Relaxed structures: Al0.625Ga0.375N/In0.125Ga0.875N on Al0.625Ga0.375N(0001)

Each layer is strained to the substrate's lattice, and an alloy is one quasirandom cell.

Bulk In0.125Ga0.875N, strained in its (0001) plane (In0.125Ga0.875N), relaxed in r2SCAN+rVV10:
{"group": "Cm", "cell": {"a": 10.85, "b": 6.264, "c": 10.67, "beta": 90.0}, "sites": [["Ga", "2a", 0.1653, 0, 0.6271], ["Ga", "2a", 0.1657, 0.5, 0.1274], ["Ga", "2a", 0.1679, 0, 0.1231], ["Ga", "2a", 0.333, 0, 0.3748], ["Ga", "2a", 0.3342, 0, 0.8749], ["Ga", "2a", 0.3364, 0.5, 0.3699], ["Ga", "4b", 0.082, 0.2496, 0.8789], ["Ga", "4b", 0.0835, 0.2456, 0.369], ["Ga", "4b", 0.4169, 0.2471, 0.1264], ["Ga", "4b", 0.418, 0.248, 0.6206], ["In", "2a", 0.1622, 0.5, 0.6149], ["In", "2a", 0.3338, 0.5, 0.8715], ["N", "2a", 0.1572, 0.5, 0.9458], ["N", "2a", 0.1666, 0, 0.4416], ["N", "2a", 0.167, 0.5, 0.4188], ["N", "2a", 0.1677, 0, 0.9401], ["N", "2a", 0.3325, 0, 0.1923], ["N", "2a", 0.3336, 0, 0.6888], ["N", "2a", 0.3345, 0.5, 0.1868], ["N", "2a", 0.3417, 0.5, 0.6763], ["N", "4b", 0.0778, 0.2365, 0.6968], ["N", "4b", 0.0836, 0.2468, 0.1878], ["N", "4b", 0.4183, 0.249, 0.4369], ["N", "4b", 0.4203, 0.2347, 0.9465]]}

A superlattice of the two layers (16 Al, 28 Ga, 4 In and 48 N atoms), relaxed in r2SCAN:
96
Lattice="6.264 0 0 -3.132 5.4248 0 0 0 31.1767" pbc="T T T"
N 3.132 3.61 0.631
N 1.574 0.886 0.652
N 4.69 0.886 0.652
N 0 3.609 0.834
Al 3.132 1.796 1.245
Al 0 1.774 1.271
Al -1.582 4.521 1.286
Al 1.582 4.521 1.286
N 3.132 1.758 3.141
N 0 1.743 3.159
N -1.579 4.56 3.158
N 1.579 4.56 3.158
Al 1.567 0.902 3.788
Al 4.697 0.902 3.788
Ga 0 3.603 3.76
Ga 3.132 3.601 3.792
N 1.569 0.939 5.683
N 4.696 0.939 5.683
N 0 3.574 5.7
N 3.132 3.572 5.72
Al 0 1.8 6.304
Al 3.132 1.797 6.315
Ga -1.562 4.52 6.333
Ga 1.562 4.52 6.333
N 0 1.846 8.189
N 3.132 1.843 8.197
N -1.564 4.482 8.28
N 1.564 4.482 8.28
Ga 1.563 0.913 8.864
Ga 4.701 0.913 8.864
Al 0 3.606 8.866
Al 3.132 3.608 8.86
N 3.132 3.61 10.747
N 1.563 0.91 10.806
N 4.701 0.91 10.806
N 0 3.607 10.758
Al 0 1.812 11.392
Al 3.132 1.815 11.371
Al -1.569 4.514 11.351
Al 1.569 4.514 11.351
N 3.132 1.781 13.244
N -1.573 4.554 13.227
N 1.573 4.554 13.227
N 0 1.775 13.281
Al 1.582 0.901 13.858
Al 4.682 0.901 13.858
Ga 0 3.636 13.887
Ga 3.132 3.614 13.896
N 1.66 0.863 15.725
N 4.604 0.863 15.725
N 0 3.721 15.816
N 3.132 3.611 15.85
In 0 1.788 16.545
Ga 3.132 1.792 16.5
Ga -1.572 4.547 16.485
Ga 1.572 4.547 16.485
N -1.652 4.592 18.429
N 1.652 4.592 18.429
N 3.132 1.808 18.497
N 0 1.72 18.634
Ga 3.132 3.634 19.149
Ga 1.579 0.899 19.226
Ga 4.685 0.899 19.226
In 0 3.668 19.275
N 3.132 3.623 21.134
N 1.572 0.896 21.189
N 4.692 0.896 21.189
N 0 3.62 21.374
Ga 3.132 1.821 21.84
Ga 0 1.784 21.891
Ga -1.593 4.526 21.896
Ga 1.593 4.526 21.896
N 0 1.802 23.849
N 3.132 1.825 23.789
N -1.586 4.524 23.833
N 1.585 4.524 23.833
Ga 1.585 0.907 24.477
Ga 4.679 0.907 24.477
Ga 0 3.634 24.466
Ga 3.132 3.611 24.512
N 1.664 0.867 26.401
N 4.6 0.867 26.401
N 0 3.724 26.41
N 3.132 3.608 26.468
Ga -1.571 4.537 27.11
Ga 1.57 4.537 27.11
In 0 1.805 27.182
Ga 3.132 1.804 27.155
N 3.132 1.808 29.143
N -1.656 4.581 29.06
N 1.656 4.581 29.06
N 0 1.714 29.271
Ga 3.132 3.629 29.805
Ga 1.58 0.89 29.86
Ga 4.684 0.89 29.86
In 0 3.663 29.903

A superlattice of the two layers (14 Al, 31 Ga, 3 In and 48 N atoms), relaxed in r2SCAN:
96
Lattice="6.264 0 0 -3.132 5.4248 0 0 0 31.1767" pbc="T T T"
N 0 1.74 0.646
N 3.132 1.754 0.624
N -1.579 4.556 0.643
N 1.579 4.556 0.643
Ga 0 3.6 1.235
Al 1.568 0.899 1.264
Al 4.697 0.899 1.264
Ga 3.132 3.595 1.267
N 1.569 0.935 3.16
N 4.695 0.935 3.16
N 0 3.57 3.177
N 3.132 3.568 3.197
Al 0 1.796 3.784
Al 3.132 1.794 3.795
Ga -1.563 4.515 3.813
Ga 1.563 4.515 3.813
N 0 1.842 5.669
N 3.132 1.84 5.677
N -1.565 4.477 5.76
N 1.565 4.477 5.76
Ga 1.564 0.908 6.343
Ga 4.7 0.908 6.343
Al 0 3.602 6.348
Al 3.132 3.603 6.347
N 0 3.604 8.24
N 3.132 3.606 8.239
N 1.565 0.905 8.284
N 4.699 0.905 8.284
Al -1.565 4.513 8.841
Al 1.565 4.513 8.841
Al 0 1.806 8.866
Al 3.132 1.805 8.858
N 0 1.768 10.748
N 3.132 1.766 10.735
N -1.565 4.558 10.723
N 1.564 4.558 10.723
Al 1.57 0.908 11.361
Al 4.694 0.908 11.361
Ga 0 3.614 11.379
Ga 3.132 3.609 11.363
N 1.573 0.951 13.253
N 4.691 0.951 13.253
N 0 3.582 13.323
N 3.132 3.574 13.296
Al 0 1.787 13.887
Al 3.132 1.801 13.911
Ga -1.579 4.542 13.912
Ga 1.578 4.542 13.912
N 0 1.704 15.759
N 3.132 1.809 15.826
N -1.652 4.58 15.834
N 1.651 4.58 15.834
Ga 1.557 0.916 16.526
Ga 4.707 0.916 16.526
Ga 3.132 3.62 16.526
In 0 3.603 16.591
N 1.56 0.918 18.5
N 4.704 0.918 18.5
N 3.132 3.628 18.491
N 0 3.623 18.694
Ga 0 1.795 19.239
Ga 3.132 1.823 19.165
Ga -1.59 4.542 19.213
Ga 1.59 4.542 19.213
N 3.132 1.828 21.118
N 0 1.809 21.191
N -1.583 4.534 21.157
N 1.583 4.534 21.157
Ga 1.587 0.913 21.814
Ga 4.677 0.913 21.814
Ga 0 3.644 21.798
Ga 3.132 3.619 21.837
N 1.663 0.871 23.74
N 4.601 0.871 23.74
N 0 3.729 23.743
N 3.132 3.614 23.8
Ga -1.57 4.54 24.45
Ga 1.57 4.54 24.45
In 0 1.812 24.522
Ga 3.132 1.809 24.491
N -1.652 4.578 26.402
N 1.652 4.578 26.402
N 3.132 1.808 26.482
N 0 1.719 26.612
Ga 3.132 3.629 27.141
Ga 1.579 0.891 27.195
Ga 4.685 0.891 27.195
In 0 3.663 27.265
N 3.132 3.607 29.134
N 1.575 0.883 29.157
N 4.689 0.883 29.158
N 0 3.604 29.365
Ga 3.132 1.795 29.833
Ga 0 1.761 29.865
Ga -1.59 4.52 29.881
Ga 1.591 4.52 29.881
